Relaxed structures from a DFT study of Cl on O's site in amorphous InGaZnO4

They can include metastable forms and reference structures, such as a clean host or a free molecule. Learned potentials proposed many of the starting structures, and made any amorphous part.

A periodic cell (1 Cl, 24 Ga, 24 In, 95 O and 24 Zn atoms, charge +1), relaxed in r2SCAN:
168
Lattice="12.9229 0 0 0 12.9229 0 0 0 12.9229" pbc="T T T"
Ga 11.194 1.95 0.036
O 5.805 0.696 0.1
O 9.733 3.027 0.09
O 8.526 8.343 0.073
Ga 6.983 5.022 0.225
Ga 12.729 10.723 0.182
In 3.808 0.364 0.56
O 1.604 3.94 0.693
O 8.763 5.535 0.707
O 11.283 9.791 0.718
O 10.844 0.206 0.874
Ga 9.681 7.104 0.934
O 6.437 10.478 1.078
Ga 3.392 4.187 1.166
In 6.821 8.426 1.296
O 3.43 11.042 1.272
O 4.736 8.099 1.371
O 8.031 12.902 1.39
Ga 0.054 0.647 1.633
O 0.334 11.725 1.576
O 12.092 2.375 1.72
O 6.898 3.765 1.664
O 2.015 0.789 1.802
In 12.732 4.394 1.765
Ga 1.763 6.909 1.849
Zn 6.562 1.13 1.853
In 9.157 3.898 1.944
Ga 5.119 11.084 2.149
O 3.196 5.804 2.211
Ga 9.604 12.834 2.243
O 10.428 7.642 2.498
Zn 2.055 11.619 2.462
O 4.861 12.88 2.534
Zn 10.937 9.553 2.607
O 3.917 3.31 2.707
O 2.196 8.511 2.68
O 0.382 6.169 2.832
O 7.265 7.257 2.884
O 10.997 4.439 2.97
Ga 4.021 8.408 2.999
O 10.209 11.377 3.182
O 9.499 1.416 3.366
In 2.65 1.883 3.4
O 12.559 0.682 3.519
Ga 6.686 3.678 3.55
O 4.788 9.993 3.566
O 6.508 1.816 3.699
Zn 11.147 6.381 3.717
In 11.297 2.342 3.846
O 8.447 4.19 3.885
Zn 3.858 5.062 3.869
O 12.316 9.783 4.061
Zn 1.318 9.357 4.23
O 5.71 4.963 4.338
Ga 6.334 6.706 4.311
O 1.693 11.316 4.267
Zn 5.17 0.596 4.448
Cl 0.872 3.375 4.382
O 4.565 7.401 4.425
In 12.462 11.88 4.556
O 7.861 9.846 4.678
Zn 8.145 1.332 4.809
Zn 1.008 6.263 4.815
Zn 9.116 11.28 4.755
O 3.364 1.122 5.081
Zn 5.959 10.206 5.075
O 10.226 7.843 5.338
O 12.113 5.877 5.412
O 2.767 5.421 5.46
O 1.599 7.962 5.574
Ga 8.496 8.428 5.636
O 5.074 12.01 5.622
Zn 9.107 4.018 5.684
Zn 11.355 9.371 5.684
O 10.864 2.891 5.837
O 7.125 7.212 5.894
O 8.113 12.573 5.864
O 7.725 2.733 6.049
Zn 3.442 7.365 5.976
O 10.835 11.488 5.981
In 2.788 12.198 5.964
Zn 12.239 4.196 6.225
O 0.601 12.782 6.383
Zn 10.759 6.547 6.722
O 2.525 10.339 6.816
Ga 3.161 4.545 7.031
O 5.92 9.895 7.003
Zn 6.426 12.007 6.999
Zn 1.225 9.012 7.209
O 4.868 3.948 7.32
O 9.638 5.03 7.281
O 12.314 9.578 7.351
O 8.667 8.84 7.461
In 9.327 12.337 7.586
O 4.166 7.804 7.742
Zn 4.127 9.905 7.675
In 1.079 1.486 7.818
Ga 7.611 2.216 7.756
O 2.424 3.037 7.791
In 12.374 11.662 7.779
O 2.974 0.388 7.854
O 12.735 3.517 7.942
In 6.603 8.113 7.864
O 6.191 1.043 7.959
O 9.23 1.401 8.188
O 2.264 5.684 8.223
In 4.309 2.056 8.295
In 10.871 2.617 8.289
O 11.278 7.19 8.418
O 12.09 0.849 8.568
In 10.394 9.124 8.633
O 7.543 11.804 8.69
Zn 5.91 4.677 8.76
Ga 8.619 5.235 8.802
O 6.993 6.283 8.844
O 10.538 11.244 8.823
O 7.643 3.629 8.953
Ga 2.979 7.181 9.012
Zn 1.004 4.492 9.114
O 1.433 8.264 9.128
O 4.024 10.752 9.401
Ga 12.675 7.479 9.542
O 0.852 11.64 9.461
Ga 6.421 0.032 9.754
In 2.907 12.491 9.814
O 6.362 8.783 9.947
O 4.76 3.575 10.017
O 10.348 3.679 10.039
O 4.695 0.813 10.093
O 1.506 1.377 10.131
Zn 8.043 10.616 10.195
O 9.059 8.958 10.283
O 12.879 5.88 10.402
O 9.046 5.97 10.434
O 11.919 8.972 10.354
Zn 0.652 9.988 10.384
O 3.78 6.539 10.529
In 12.629 0.303 10.568
Ga 5.195 10.043 10.594
O 7.381 1.234 10.754
O 1.922 4.271 10.921
Ga 3.744 4.732 10.943
In 8.768 2.709 11.045
In 7.659 7.435 10.971
O 6.341 11.444 11.032
O 10.576 1.093 11.274
In 10.834 5.378 11.298
In 5.613 2.24 11.582
O 11.903 11.573 11.654
O 7.06 3.778 11.809
O 4.078 9.235 11.826
In 10.332 9.165 11.926
O 8.977 11.187 11.924
O 2.89 12.194 11.898
In 1.719 2.409 11.989
Ga 0.904 5.461 12.055
Ga 10.274 12.38 12.131
O 1.197 9.851 12.262
O 10.878 7.133 12.434
O 0.066 1.276 12.548
O 6.373 6.717 12.521
Ga 2.899 10.446 12.526
O 12.265 4.62 12.641
In 4.154 7.183 12.552
O 3.658 2.364 12.705
O 4.312 4.993 12.693
Zn 7.203 11.905 12.834
O 1.833 6.812 12.904

A periodic cell (1 Cl, 24 Ga, 24 In, 95 O and 24 Zn atoms, charge +1), relaxed in HSE06:
168
Lattice="12.9229 0 0 0 12.9229 0 0 0 12.9229" pbc="T T T"
O 1.795 6.815 0
O 5.768 0.703 0.097
O 9.648 2.919 0.115
O 8.511 8.363 0.066
Ga 12.769 10.663 0.213
Ga 6.888 5.111 0.272
In 3.796 0.378 0.601
O 8.735 5.538 0.626
O 1.59 3.964 0.691
O 11.322 9.741 0.724
O 10.825 0.223 0.771
Ga 9.639 7.112 0.947
O 6.418 10.465 1.033
Ga 3.366 4.232 1.188
O 4.682 8.126 1.347
In 6.772 8.431 1.256
O 3.436 11.065 1.283
O 8.008 12.871 1.35
O 0.378 11.744 1.534
Ga 0.097 0.659 1.614
O 12.096 2.378 1.67
O 6.838 3.845 1.656
In 12.714 4.409 1.739
O 2.046 0.801 1.859
Zn 6.558 1.072 1.863
In 9.102 3.918 1.902
Ga 1.724 6.916 1.872
Ga 5.131 11.068 2.136
O 3.163 5.829 2.233
Ga 9.601 12.827 2.154
O 10.394 7.622 2.51
Zn 2.061 11.64 2.489
O 4.9 12.852 2.535
Zn 10.907 9.545 2.612
O 3.88 3.336 2.718
O 2.175 8.52 2.681
O 0.348 6.158 2.848
O 7.194 7.213 2.798
O 10.951 4.462 2.851
Ga 3.999 8.409 2.99
O 10.135 11.354 3.092
O 9.482 1.391 3.279
In 2.594 1.957 3.446
O 12.533 0.667 3.473
Ga 6.649 3.688 3.529
O 4.816 9.973 3.549
O 6.498 1.83 3.684
In 11.27 2.347 3.739
Zn 11.161 6.325 3.695
O 8.412 4.166 3.836
Zn 3.848 5.084 3.883
O 12.309 9.853 4.045
Zn 1.275 9.341 4.222
O 5.702 4.974 4.347
Ga 6.324 6.715 4.283
O 1.704 11.314 4.291
Zn 5.156 0.601 4.433
Cl 0.818 3.37 4.375
O 4.544 7.393 4.405
In 12.512 11.925 4.598
O 7.864 9.87 4.692
Zn 9.1 11.323 4.688
Zn 8.181 1.386 4.775
Zn 0.932 6.173 4.904
O 3.345 1.094 5.055
Zn 5.96 10.213 5.083
O 10.244 7.921 5.318
O 2.745 5.396 5.477
O 12.054 5.735 5.465
O 10.753 2.868 5.619
Zn 9.089 4.008 5.645
O 1.553 7.927 5.56
Ga 8.507 8.455 5.634
O 5.092 12.024 5.641
Zn 11.346 9.457 5.673
O 7.124 7.254 5.84
O 8.142 12.607 5.838
Zn 3.406 7.344 5.946
O 10.847 11.51 5.947
In 2.82 12.184 5.968
O 7.723 2.726 6.071
O 0.611 12.754 6.431
Zn 11.877 4.092 6.49
Zn 10.757 6.618 6.678
O 2.547 10.334 6.813
Ga 3.118 4.515 7.038
O 5.935 9.884 7.009
Zn 6.47 12.05 6.992
O 9.594 5.131 7.193
Zn 1.245 8.999 7.185
O 4.814 3.899 7.322
O 12.336 9.573 7.343
O 8.677 8.797 7.472
In 9.39 12.344 7.51
O 4.125 7.786 7.717
Zn 4.141 9.878 7.678
In 1.089 1.444 7.829
Ga 7.728 2.222 7.778
O 2.351 3.034 7.813
In 6.617 8.108 7.842
O 3.006 0.395 7.856
In 12.446 11.595 7.853
O 6.26 1.09 7.997
O 12.568 3.362 8.141
O 9.345 1.385 8.18
O 2.229 5.652 8.232
In 4.322 2.047 8.296
O 11.281 7.203 8.399
In 10.397 9.11 8.636
O 12.255 0.663 8.727
Zn 5.907 4.628 8.735
Ga 8.592 5.308 8.709
O 6.944 6.256 8.741
O 7.61 11.859 8.665
O 10.544 11.217 8.771
In 10.973 2.252 9.048
O 7.699 3.654 8.965
Ga 2.967 7.148 8.992
Zn 0.988 4.413 9.099
O 1.435 8.24 9.118
O 4.108 10.757 9.388
Ga 12.674 7.469 9.516
O 0.991 11.532 9.497
Ga 6.505 0.091 9.747
In 3.014 12.472 9.812
O 6.383 8.748 9.936
O 4.724 3.576 10.017
O 4.747 0.816 10.08
O 1.628 1.361 10.175
Zn 8.13 10.676 10.151
O 10.288 3.719 10.269
O 9.087 8.987 10.296
O 12.854 5.888 10.403
O 9.028 6.024 10.361
O 11.942 8.956 10.355
Zn 0.75 9.868 10.408
O 3.746 6.548 10.53
Ga 5.266 10.047 10.582
In 0.002 0.146 10.703
O 7.399 1.32 10.79
O 1.911 4.284 10.928
Ga 3.737 4.748 10.955
In 7.689 7.48 11.001
O 6.411 11.461 10.994
In 8.574 2.955 11.149
O 10.813 1.115 11.152
In 10.827 5.478 11.293
In 5.549 2.228 11.596
O 11.97 11.513 11.668
O 6.873 3.884 11.834
O 4.116 9.274 11.808
In 10.352 9.188 11.932
O 9.055 11.241 11.863
O 2.907 12.212 11.903
In 1.748 2.445 12.004
Ga 0.884 5.47 12.05
Ga 10.368 12.416 12.013
O 1.256 9.825 12.296
O 6.338 6.79 12.516
In 4.102 7.224 12.533
O 10.843 7.165 12.453
Ga 2.941 10.469 12.535
O 0.146 1.267 12.585
O 12.239 4.639 12.63
O 3.657 2.381 12.735
O 4.269 5.043 12.707
Zn 7.229 11.889 12.802
Ga 11.201 1.966 12.917

A periodic cell (1 Cl, 24 Ga, 24 In, 95 O and 24 Zn atoms, charge -1), relaxed in r2SCAN:
168
Lattice="12.9229 0 0 0 12.9229 0 0 0 12.9229" pbc="T T T"
O 5.831 0.749 0.062
O 8.621 8.313 0.103
O 9.703 2.899 0.152
Ga 7.096 5.018 0.23
Ga 12.729 10.743 0.198
In 3.839 0.42 0.609
O 1.576 4.012 0.557
O 11.338 9.721 0.723
O 8.863 5.49 0.755
O 10.941 0.136 0.943
Ga 9.785 7.058 0.926
O 6.465 10.408 0.994
Ga 3.425 4.152 1.092
O 4.745 8.066 1.344
In 6.854 8.358 1.257
O 3.418 11.006 1.291
O 8.084 12.901 1.374
Ga 12.831 0.62 1.558
O 12.096 2.382 1.645
O 6.959 3.745 1.621
O 0.337 11.714 1.607
O 2.029 0.782 1.752
Zn 6.615 1.129 1.815
Ga 1.716 6.845 1.836
In 9.296 3.834 1.981
Ga 5.138 10.998 2.072
O 3.166 5.749 2.179
Ga 9.659 12.823 2.24
In 0.377 3.984 2.404
O 4.996 12.792 2.435
O 10.507 7.57 2.513
Zn 2.087 11.795 2.471
O 3.998 3.258 2.608
Zn 10.952 9.509 2.616
O 2.183 8.447 2.656
O 0.404 6.115 2.93
O 7.26 7.231 2.88
Ga 4.003 8.367 2.964
O 11.152 4.293 3.097
O 10.178 11.311 3.163
In 2.303 2.19 3.331
O 9.508 1.36 3.422
O 12.504 0.685 3.506
Ga 6.696 3.673 3.479
O 4.814 9.936 3.517
Zn 11.291 6.251 3.635
O 6.493 1.815 3.651
Zn 3.855 4.963 3.822
O 8.467 4.155 3.863
In 11.267 2.296 4.012
O 12.317 9.769 4.072
Zn 1.318 9.335 4.174
O 1.702 11.269 4.23
Zn 5.022 0.639 4.276
O 5.719 4.943 4.302
Ga 6.314 6.695 4.301
O 4.536 7.354 4.394
In 12.496 11.866 4.547
O 7.814 9.845 4.675
Zn 9.077 11.271 4.713
O 3.207 1.06 4.76
Zn 8.076 1.312 4.785
Zn 1.004 6.253 4.901
Zn 5.919 10.251 5.051
O 2.731 5.345 5.417
O 10.183 7.91 5.37
O 12.101 5.883 5.457
Cl 0.808 2.751 5.56
O 1.619 7.977 5.579
O 5.021 12.063 5.552
Zn 9.016 4.045 5.711
Ga 8.451 8.449 5.659
Zn 11.316 9.415 5.686
O 8.058 12.548 5.831
O 7.074 7.23 5.892
In 2.76 12.236 5.889
O 7.667 2.708 6.026
O 10.734 2.906 5.973
Zn 3.442 7.333 5.954
O 10.793 11.481 5.965
Zn 12.12 4.252 6.385
O 0.573 12.668 6.376
Zn 10.708 6.599 6.718
O 2.514 10.396 6.833
Ga 3.053 4.53 7.043
O 5.902 9.921 6.977
Zn 6.358 12.059 6.954
O 9.518 5.149 7.231
Zn 1.217 9.059 7.18
O 4.779 3.958 7.27
O 12.29 9.559 7.36
O 8.621 8.858 7.492
In 9.28 12.278 7.534
Zn 4.118 9.935 7.649
Ga 7.575 2.184 7.734
O 4.16 7.815 7.713
O 2.966 0.45 7.786
In 1.069 1.515 7.804
In 12.349 11.64 7.79
O 6.139 1.024 7.938
In 6.563 8.118 7.868
O 2.383 3.128 8.064
O 9.17 1.329 8.178
O 12.564 3.631 8.159
O 2.173 5.771 8.151
In 4.29 2.1 8.338
In 10.811 2.538 8.3
O 11.29 7.169 8.446
O 12.1 0.83 8.554
Zn 5.876 4.728 8.645
In 10.371 9.093 8.648
O 7.507 11.8 8.671
O 7.522 3.637 8.846
O 10.496 11.223 8.81
Ga 8.63 5.148 8.852
O 6.978 6.293 8.869
Ga 2.957 7.211 8.981
O 1.433 8.317 9.13
Zn 1.004 4.511 9.151
O 4.072 10.796 9.378
O 0.857 11.627 9.453
Ga 12.698 7.491 9.558
Ga 6.397 0.03 9.738
In 2.911 12.498 9.778
O 10.076 3.758 9.882
O 6.299 8.757 9.942
O 4.79 3.612 9.998
O 4.685 0.835 10.091
O 1.542 1.326 10.09
Zn 8.145 10.744 10.219
O 9.043 9.021 10.324
O 9.076 6.076 10.392
O 11.914 8.985 10.353
Zn 0.667 9.982 10.387
O 12.911 5.925 10.465
O 3.766 6.569 10.49
In 12.655 0.294 10.562
Ga 5.208 10.066 10.6
O 7.373 1.252 10.7
O 1.95 4.254 10.886
Ga 3.742 4.759 10.902
In 7.636 7.453 10.926
O 6.365 11.455 11.035
In 8.8 2.64 11.143
In 10.864 5.395 11.156
O 10.669 1.228 11.267
In 5.64 2.286 11.556
O 11.9 11.598 11.667
O 7.111 3.811 11.776
O 4.056 9.257 11.808
In 1.781 2.368 11.92
In 10.369 9.147 11.936
O 9.036 11.334 11.914
O 2.962 12.231 11.889
Ga 0.849 5.281 12.135
O 12.174 4.153 12.231
Ga 10.339 12.536 12.198
O 1.203 9.892 12.254
O 10.975 7.061 12.425
O 0.128 1.27 12.489
O 6.437 6.715 12.539
In 4.108 7.198 12.529
Ga 2.901 10.493 12.531
O 4.304 5.046 12.641
O 3.691 2.427 12.69
Ga 11.474 2.436 12.782
Zn 7.25 11.904 12.835
O 1.718 6.763 12.902

A periodic cell (1 Cl, 24 Ga, 24 In, 95 O and 24 Zn atoms, charge -1), relaxed in HSE06:
168
Lattice="12.9229 0 0 0 12.9229 0 0 0 12.9229" pbc="T T T"
O 5.808 0.779 0.059
O 8.617 8.321 0.103
O 9.702 2.894 0.175
Ga 7.096 5.027 0.219
Ga 12.749 10.734 0.18
In 3.838 0.435 0.608
O 1.56 4.012 0.567
O 8.863 5.504 0.737
O 11.367 9.703 0.698
Ga 9.788 7.068 0.911
O 10.948 0.109 0.956
O 6.468 10.399 1.009
Ga 3.403 4.168 1.101
O 8.097 0.003 1.321
O 4.763 8.043 1.343
In 6.865 8.364 1.271
O 3.415 10.984 1.299
Ga 12.816 0.605 1.56
O 12.098 2.362 1.646
O 6.963 3.786 1.62
O 0.361 11.719 1.572
O 2.047 0.782 1.755
Zn 6.616 1.11 1.806
Ga 1.708 6.832 1.834
In 9.29 3.87 1.965
Ga 5.129 10.984 2.07
O 3.16 5.752 2.189
Ga 9.644 12.789 2.228
In 0.379 3.958 2.416
O 5.001 12.777 2.42
O 10.524 7.556 2.494
Zn 2.09 11.803 2.469
O 3.973 3.265 2.61
Zn 10.946 9.512 2.598
O 2.186 8.428 2.657
O 0.412 6.086 2.934
O 7.258 7.249 2.891
Ga 4.005 8.348 2.955
O 11.15 4.269 3.068
O 10.067 11.241 3.107
In 2.298 2.184 3.332
O 9.51 1.285 3.445
O 12.482 0.661 3.507
Ga 6.703 3.671 3.47
O 4.82 9.914 3.509
O 6.487 1.817 3.636
Zn 11.32 6.227 3.602
O 8.481 4.113 3.848
Zn 3.861 4.962 3.829
In 11.24 2.271 3.979
O 12.317 9.818 4.062
Zn 1.309 9.338 4.155
O 1.716 11.277 4.238
Zn 5.012 0.632 4.258
O 5.735 4.947 4.289
Ga 6.314 6.701 4.306
O 4.533 7.347 4.393
In 12.546 11.887 4.6
O 3.196 1.042 4.747
O 7.798 9.851 4.718
Zn 9.065 11.275 4.712
Zn 8.066 1.315 4.784
Zn 1 6.247 4.91
Zn 5.901 10.244 5.064
O 2.73 5.333 5.433
O 12.092 5.866 5.447
O 10.181 7.949 5.391
Cl 0.821 2.709 5.592
O 1.61 7.98 5.572
O 5.023 12.067 5.554
Zn 9.031 4.019 5.709
Ga 8.447 8.457 5.68
Zn 11.316 9.454 5.676
O 8.06 12.552 5.842
O 10.736 2.885 5.931
O 7.066 7.243 5.895
Zn 3.431 7.326 5.95
O 10.799 11.514 5.946
In 2.783 12.231 5.897
O 7.662 2.707 6.026
Zn 12.11 4.213 6.35
O 0.589 12.655 6.413
Zn 10.716 6.604 6.703
O 2.528 10.399 6.829
O 5.888 9.925 7
Zn 6.368 12.069 6.955
Ga 3.035 4.506 7.053
O 9.514 5.159 7.218
Zn 1.218 9.07 7.169
O 4.756 3.932 7.284
O 12.296 9.592 7.352
O 8.612 8.843 7.515
In 9.29 12.307 7.52
Ga 7.582 2.194 7.733
O 4.136 7.815 7.718
Zn 4.107 9.927 7.684
O 2.98 0.445 7.8
In 1.088 1.491 7.82
In 12.353 11.646 7.818
O 6.148 1.038 7.95
In 6.561 8.132 7.872
O 2.372 3.111 8.083
O 9.193 1.353 8.152
O 12.53 3.659 8.154
O 2.178 5.751 8.165
In 4.29 2.095 8.351
In 10.825 2.542 8.353
O 11.293 7.207 8.424
O 12.124 0.844 8.584
In 10.367 9.102 8.641
Zn 5.858 4.714 8.653
O 7.531 11.829 8.675
O 7.524 3.657 8.825
Ga 8.586 5.19 8.807
O 6.95 6.3 8.842
O 10.487 11.226 8.777
Ga 2.944 7.201 8.983
O 1.421 8.304 9.121
Zn 0.984 4.51 9.152
O 4.063 10.791 9.41
O 0.866 11.636 9.461
Ga 12.684 7.496 9.558
Ga 6.417 0.046 9.743
In 2.927 12.503 9.798
O 10.081 3.733 9.931
O 4.77 3.621 10.017
O 6.308 8.751 9.95
O 4.699 0.838 10.088
O 1.564 1.314 10.115
Zn 8.178 10.769 10.211
O 9.057 9.03 10.327
O 11.914 8.996 10.346
O 9.067 6.083 10.352
Zn 0.683 9.974 10.373
O 12.883 5.927 10.459
O 3.743 6.569 10.5
In 12.679 0.302 10.581
Ga 5.229 10.071 10.605
O 7.375 1.281 10.696
O 1.921 4.257 10.9
Ga 3.71 4.76 10.917
In 7.657 7.469 10.925
O 6.387 11.458 11.028
In 10.847 5.395 11.132
In 8.798 2.645 11.181
O 10.678 1.23 11.291
In 5.634 2.294 11.554
O 11.922 11.613 11.667
O 7.105 3.807 11.783
O 4.091 9.262 11.824
In 1.778 2.379 11.931
In 10.379 9.144 11.929
O 9.067 11.333 11.91
O 2.999 12.226 11.9
Ga 0.817 5.282 12.146
O 12.146 4.175 12.245
O 1.228 9.903 12.234
Ga 10.361 12.538 12.205
O 10.943 7.061 12.389
O 0.13 1.291 12.486
O 6.448 6.719 12.517
In 4.164 7.203 12.51
Ga 2.923 10.492 12.534
O 4.278 5.063 12.648
O 3.679 2.439 12.683
Ga 11.475 2.448 12.787
Zn 7.275 11.868 12.836
O 1.664 6.754 12.914

A periodic cell (24 Ga, 24 In, 96 O and 24 Zn atoms), relaxed in r2SCAN:
168
Lattice="12.9229 0 0 0 12.9229 0 0 0 12.9229" pbc="T T T"
Ga 11.204 1.976 0.031
O 5.806 0.711 0.113
O 9.742 3.055 0.055
O 8.527 8.342 0.081
Ga 6.997 5.011 0.217
Ga 12.737 10.728 0.163
In 3.801 0.431 0.678
O 1.591 3.962 0.665
O 8.77 5.545 0.707
O 11.281 9.812 0.712
O 10.856 0.214 0.875
Ga 9.696 7.112 0.947
O 6.441 10.457 1.044
Ga 3.377 4.126 1.2
In 6.822 8.404 1.301
O 3.415 11.045 1.32
O 4.742 8.084 1.397
O 8.058 12.89 1.409
Ga 0.074 0.631 1.587
O 0.348 11.714 1.564
O 12.1 2.345 1.699
O 6.902 3.772 1.671
O 2.001 0.829 1.869
Zn 6.587 1.115 1.869
In 9.181 3.902 1.941
In 12.822 4.341 1.935
Ga 1.8 6.898 1.861
Ga 5.132 11.053 2.132
O 3.223 5.781 2.22
Ga 9.634 12.866 2.264
O 10.417 7.656 2.522
Zn 2.063 11.715 2.511
O 4.939 12.845 2.512
Zn 10.952 9.558 2.601
O 2.223 8.496 2.703
O 3.632 3.22 2.801
O 0.406 6.204 2.848
O 10.973 4.466 2.944
O 7.249 7.271 2.922
Ga 4.041 8.401 3.031
O 10.269 11.42 3.213
O 9.563 1.455 3.378
O 12.702 0.68 3.53
In 2.052 2.07 3.606
Ga 6.717 3.691 3.567
O 4.847 9.977 3.569
O 6.494 1.834 3.705
Zn 11.122 6.364 3.744
In 11.419 2.357 3.842
O 8.458 4.24 3.885
Zn 3.8 4.937 3.879
O 0.493 3.378 4.09
O 12.302 9.748 4.07
Zn 1.318 9.331 4.232
Zn 4.98 0.696 4.349
O 5.673 4.95 4.311
Ga 6.304 6.693 4.332
O 1.669 11.27 4.283
O 4.556 7.411 4.476
In 12.445 11.86 4.544
O 7.905 9.84 4.712
Zn 8.143 1.34 4.787
Zn 0.997 6.243 4.794
Zn 9.16 11.272 4.794
O 3.173 1.091 4.962
Zn 5.988 10.253 5.087
O 12.133 5.785 5.4
O 10.244 7.748 5.394
O 2.715 5.363 5.458
Zn 9.205 3.998 5.642
O 1.569 7.942 5.598
Ga 8.52 8.388 5.646
O 5.058 12.09 5.587
Zn 11.396 9.268 5.69
O 10.942 2.907 5.833
Zn 12.64 3.977 5.883
O 7.121 7.2 5.907
O 8.138 12.599 5.862
O 7.771 2.763 6.027
Zn 3.406 7.351 5.99
O 10.848 11.517 5.995
In 2.769 12.196 5.964
O 0.599 12.788 6.38
Zn 10.883 6.389 6.759
O 2.522 10.328 6.822
Ga 3.176 4.541 7.042
O 5.907 9.926 7.008
Zn 6.423 12.092 6.952
Zn 1.221 9.008 7.234
O 4.899 3.996 7.348
O 9.697 4.915 7.352
O 12.308 9.588 7.354
O 8.662 8.837 7.465
O 2.503 2.952 7.625
In 9.344 12.41 7.603
Ga 7.638 2.259 7.737
Zn 4.122 9.919 7.695
In 1.092 1.486 7.827
O 12.837 3.558 7.819
O 4.15 7.8 7.753
In 12.359 11.685 7.763
O 2.991 0.353 7.869
O 6.22 1.077 7.942
In 6.601 8.13 7.861
In 10.894 2.785 8.128
O 9.269 1.479 8.187
In 4.33 2.051 8.278
O 2.285 5.644 8.264
O 11.29 7.193 8.421
O 12.075 0.913 8.539
In 10.395 9.126 8.619
O 7.55 11.829 8.67
Zn 5.916 4.7 8.811
Ga 8.648 5.223 8.843
O 10.531 11.259 8.821
O 7.029 6.299 8.861
O 7.639 3.634 8.979
Ga 2.976 7.169 9.033
Zn 0.908 4.568 9.131
O 1.415 8.236 9.146
O 3.979 10.722 9.444
O 0.834 11.66 9.453
Ga 12.65 7.465 9.599
Ga 6.436 0.038 9.745
In 2.91 12.499 9.843
O 6.346 8.781 9.948
O 4.749 3.576 10.037
O 10.388 3.692 10.017
O 4.716 0.818 10.078
O 1.515 1.377 10.114
Zn 8.049 10.63 10.178
O 9.052 8.964 10.274
O 11.911 8.987 10.36
Zn 0.651 10.001 10.367
In 12.589 0.336 10.528
O 12.857 5.862 10.454
O 9.054 5.96 10.478
O 3.789 6.536 10.549
Ga 5.187 10.039 10.619
O 7.397 1.218 10.764
O 1.898 4.265 10.92
In 8.802 2.686 10.99
Ga 3.721 4.726 10.969
In 7.654 7.433 10.966
O 6.347 11.444 11.018
O 10.561 1.095 11.281
In 10.811 5.331 11.397
In 5.627 2.236 11.588
O 11.905 11.594 11.647
O 7.084 3.766 11.804
In 10.317 9.172 11.926
O 4.088 9.252 11.878
O 8.977 11.194 11.92
O 2.929 12.248 11.944
In 1.736 2.393 11.973
Ga 0.894 5.408 12.143
Ga 10.277 12.383 12.145
O 1.216 9.883 12.238
O 10.878 7.152 12.44
O 0.066 1.282 12.51
O 6.372 6.708 12.524
In 4.139 7.172 12.581
Ga 2.912 10.491 12.554
O 3.661 2.387 12.73
O 4.292 4.978 12.721
O 12.238 4.639 12.762
Zn 7.201 11.913 12.835
O 1.839 6.812 12.916
